Relaxed structures: Hf2Ni2Zn3

Films of Hf2Ni2Zn3 were cut with (001) or (100) faces. Each has the bulk's composition, and bare surfaces. Indices refer to the conventional cell of the ordered crystal (C2/m). The in-plane lattice was held at the bulk's, and all atoms relaxed.

The (001) surface of Hf2Ni2Zn3 (C2/m), 11.6 Å film, relaxed in r2SCAN:
14
Lattice="4.0418 0 0 -2.0209 4.4418 0 0 0 23.866" pbc="T T F"
Zn 0 2.267 6.581
Hf 2.021 0.469 7.822
Ni 2.021 3.165 7.76
Zn 0 2.263 9.063
Ni 2.021 1.389 10.186
Hf 2.021 4.039 10.288
Zn 0 2.18 11.578
Zn 2.021 0.171 12.288
Hf 2.021 2.753 13.578
Ni 0 0.962 13.68
Zn 2.021 0.087 14.803
Hf 0 1.881 16.044
Ni 2.021 3.627 16.106
Zn 2.021 0.083 17.285

The (001) surface of Hf2Ni2Zn3 (C2/m), 11.6 Å film, relaxed in PBEsol:
14
Lattice="4.0181 0 0 -2.0091 4.4115 0 0 0 23.866" pbc="T T F"
Zn 0 2.246 6.583
Hf 2.009 0.468 7.833
Ni 2.009 3.15 7.765
Zn 0 2.258 9.068
Ni 2.009 1.371 10.192
Hf 2.009 4.013 10.289
Zn 0 2.169 11.575
Zn 2.009 0.166 12.291
Hf 2.009 2.733 13.577
Ni 0 0.963 13.674
Zn 2.009 0.076 14.798
Hf 0 1.866 16.033
Ni 2.009 3.596 16.101
Zn 2.009 0.088 17.283

The (100) surface of Hf2Ni2Zn3 (C2/m), 8.2 Å film, relaxed in r2SCAN:
14
Lattice="4.0418 0 0 0 6.2239 0 0 0 19.5161" pbc="T T F"
Zn 2.021 2.368 6.64
Hf 0 0.356 6.698
Ni 0 3.761 6.671
Zn 2.021 4.752 7.518
Zn 2.021 0.769 8.71
Hf 0 2.809 8.928
Ni 0 5.42 8.875
Ni 2.021 2.22 10.641
Hf 2.021 4.831 10.588
Zn 0 0.647 10.806
Zn 0 2.889 11.998
Hf 2.021 1.06 12.818
Ni 2.021 3.879 12.845
Zn 0 5.273 12.876

The (100) surface of Hf2Ni2Zn3 (C2/m), 8.2 Å film, relaxed in PBEsol:
14
Lattice="4.0181 0 0 0 6.2072 0 0 0 19.5161" pbc="T T F"
Hf 0 0.365 6.716
Zn 2.009 2.367 6.658
Ni 0 3.761 6.681
Zn 2.009 4.74 7.537
Zn 2.009 0.771 8.713
Hf 0 2.798 8.933
Ni 0 5.402 8.878
Ni 2.009 2.218 10.638
Hf 2.009 4.822 10.584
Zn 0 0.642 10.803
Zn 0 2.88 11.979
Hf 2.009 1.048 12.8
Ni 2.009 3.859 12.835
Zn 0 5.253 12.858
